Relaxed surfaces of GeZr3Al6 (Cmmm)

Miller indices refer to the conventional cell with roughly a = 3.9 Å, b = 23.1 Å, c = 4.0 Å. A slab's termination, or an adsorbate's site, needn't be the most stable one. Unless it was free, the lattice is the bulk crystal's, which may come from another functional.

A (010) slab (12 Al, 2 Ge and 6 Zr atoms), relaxed in r2SCAN with the first 4 atoms held:
20
Lattice="5.5737 0 0 0.1011 5.5728 0 0 0 24.2823" pbc="T T F"
Al 2.787 0 11.983
Al 0.051 2.786 11.983
Zr 0 0 12.218
Zr 2.837 2.786 12.218
Al 0.405 0.398 7.538
Al 2.432 2.389 7.538
Al 5.231 3.187 7.55
Al 3.281 5.172 7.55
Zr 4.206 1.393 9.634
Zr 1.469 4.18 9.634
Al 1.419 1.393 10.041
Al 4.256 4.18 10.062
Al 1.419 1.393 14.43
Al 4.256 4.18 14.43
Al 4.206 1.393 14.468
Al 1.469 4.18 14.468
Zr 2.787 0 16.773
Zr 0.05 2.787 16.773
Ge 0 0 16.937
Ge 2.838 2.787 16.937

A (151) slab (30 Al, 5 Ge and 15 Zr atoms), relaxed in r2SCAN:
50
Lattice="5.5737 0 0 1.267 13.557 0 0 0 24.713" pbc="T T F"
Ge 5.426 5.533 7.381
Zr 2.678 0.438 7.546
Zr 2.41 11.16 7.476
Al 5.175 11.38 7.514
Al 5.49 0.729 7.561
Al 1.291 3.118 7.659
Al 4.029 3.106 7.665
Zr 2.627 5.685 7.731
Al 1.196 8.336 7.788
Al 3.838 8.484 7.777
Al 3.911 12.332 9.8
Al 1.282 1.553 9.948
Al 4.012 1.555 9.934
Zr 5.35 9.64 9.895
Zr 6.704 12.528 9.888
Ge 2.655 4.279 10.002
Al 2.561 9.849 9.998
Zr 5.439 4.312 10.061
Al 1.212 7.014 10.112
Al 4.027 6.997 10.058
Al 1.296 0.081 12.253
Al 4.085 0.105 12.253
Al 1.203 10.886 12.253
Zr 3.993 11.056 12.321
Zr 2.686 2.863 12.356
Ge 5.473 2.863 12.356
Zr 2.645 8.228 12.392
Al 1.286 5.622 12.46
Al 4.075 5.645 12.46
Al 5.435 8.398 12.46
Al 5.427 12.27 14.601
Ge 2.716 1.448 14.711
Zr 5.507 1.415 14.652
Al 4.078 9.435 14.715
Al 2.611 12.287 14.655
Al 1.36 4.172 14.779
Al 4.089 4.174 14.765
Zr 5.508 6.756 14.825
Zr 1.289 9.644 14.818
Al 2.728 6.951 14.913
Al 2.8 10.8 16.936
Al 5.442 10.948 16.925
Zr 2.744 0.042 16.982
Al 1.343 2.621 17.048
Al 4.08 2.609 17.054
Al 5.455 4.998 17.152
Zr 2.693 5.289 17.167
Al 1.463 7.904 17.199
Zr 4.228 8.124 17.237
Ge 5.519 0.194 17.332

A (130) slab (36 Al, 6 Ge and 18 Zr atoms), relaxed in r2SCAN:
60
Lattice="7.9536 0 0 0 13.0224 0 0 0 25.4635" pbc="T T F"
Al 2.018 5.319 7.83
Al 5.936 5.319 7.83
Ge 0 0.9 8.016
Al 3.977 10.177 8.463
Al 0 10.047 8.571
Zr 0 7.132 8.733
Zr 3.977 7.164 8.726
Al 2.06 2.101 8.806
Al 5.894 2.101 8.806
Zr 1.883 12.112 9.396
Zr 6.071 12.112 9.396
Zr 0 4.045 9.451
Zr 3.977 4.076 9.513
Al 2.034 9.01 9.878
Al 5.919 9.01 9.878
Al 3.977 1.09 10.355
Al 1.986 6.15 10.477
Al 5.968 6.15 10.477
Al 0 1.171 10.57
Ge 3.977 11.293 10.972
Ge 0 11.27 11.094
Al 1.971 3.415 11.403
Al 5.982 3.415 11.403
Al 0 8.267 11.549
Al 3.977 8.244 11.582
Al 2.019 0.369 12.192
Al 5.935 0.369 12.192
Zr 3.977 5.418 12.328
Zr 0 5.447 12.362
Zr 1.988 10.387 12.732
Zr 5.965 10.387 12.732
Zr 0 2.334 13.136
Zr 3.977 2.305 13.102
Al 1.958 7.383 13.272
Al 5.996 7.383 13.272
Al 0 12.531 13.881
Al 3.977 12.508 13.914
Al 2.005 4.338 14.061
Al 5.948 4.338 14.061
Ge 3.977 9.505 14.37
Ge 0 9.481 14.492
Al 3.977 6.582 14.893
Al 1.991 1.603 14.987
Al 5.962 1.603 14.987
Al 0 6.662 15.109
Al 1.942 11.765 15.585
Al 6.011 11.765 15.585
Zr 0 3.676 15.951
Zr 3.977 3.707 16.012
Zr 2.094 8.663 16.068
Zr 5.86 8.663 16.068
Zr 0 0.588 16.738
Zr 3.977 0.62 16.731
Al 1.917 5.651 16.658
Al 6.037 5.651 16.658
Al 3.977 10.727 16.892
Al 0 10.597 17.001
Ge 3.977 6.852 17.448
Al 1.959 2.433 17.633
Al 5.995 2.433 17.633

A (021) slab (36 Al, 6 Ge and 18 Zr atoms), relaxed in r2SCAN:
60
Lattice="7.8106 0 0 -1.9526 12.2915 0 0 0 26.2887" pbc="T T F"
Ge 5.872 11.377 7.885
Al 1.973 4.57 8.02
Al 5.841 4.088 8.082
Al 0.083 9.993 8.504
Al 3.834 10.024 8.51
Al 3.753 2.681 8.693
Al 0.15 2.752 8.698
Zr 1.961 7.828 8.821
Zr 5.857 7.952 8.826
Zr 5.929 0.707 9.438
Zr 1.882 0.611 9.518
Zr -0.063 5.563 9.696
Zr 3.971 5.57 9.709
Al 1.959 10.774 10.181
Al 5.861 10.613 10.331
Al 1.967 3.547 10.597
Al 5.85 3.491 10.649
Al 0.002 8.334 10.859
Al 3.904 8.349 10.855
Ge 3.908 1.237 11.244
Ge -0.006 1.289 11.304
Al 1.945 6.455 11.507
Al 5.868 6.487 11.532
Al 0.009 11.317 12.083
Al 3.896 11.327 12.067
Al 0.008 4.22 12.353
Al 3.897 4.22 12.357
Zr 1.952 9.24 12.744
Zr 5.858 9.231 12.788
Zr 1.953 1.93 13.144
Zr 5.858 1.93 13.144
Zr 0.001 6.911 13.545
Zr 3.905 6.921 13.5
Al 1.944 11.932 13.936
Al 5.866 11.931 13.932
Al 1.944 4.834 14.206
Al 5.867 4.824 14.222
Al 0.007 9.696 14.781
Al 3.896 9.665 14.757
Ge -0.003 2.623 15.045
Ge 3.911 2.571 14.985
Al 1.951 7.818 15.43
Al 5.859 7.803 15.434
Al 5.866 0.369 15.64
Al 1.938 0.313 15.692
Al 3.902 5.538 15.958
Al -0.007 5.377 16.107
Zr 2.015 10.588 16.593
Zr 5.792 10.581 16.579
Zr 2.024 3.249 16.771
Zr 5.787 3.153 16.851
Zr 3.906 8.2 17.462
Zr -0.008 8.323 17.468
Al 3.755 1.108 17.591
Al 0.153 1.179 17.596
Al 5.929 6.128 17.778
Al 1.869 6.159 17.785
Al 3.923 12.063 18.207
Al -0.02 11.582 18.268
Ge 3.891 4.774 18.404
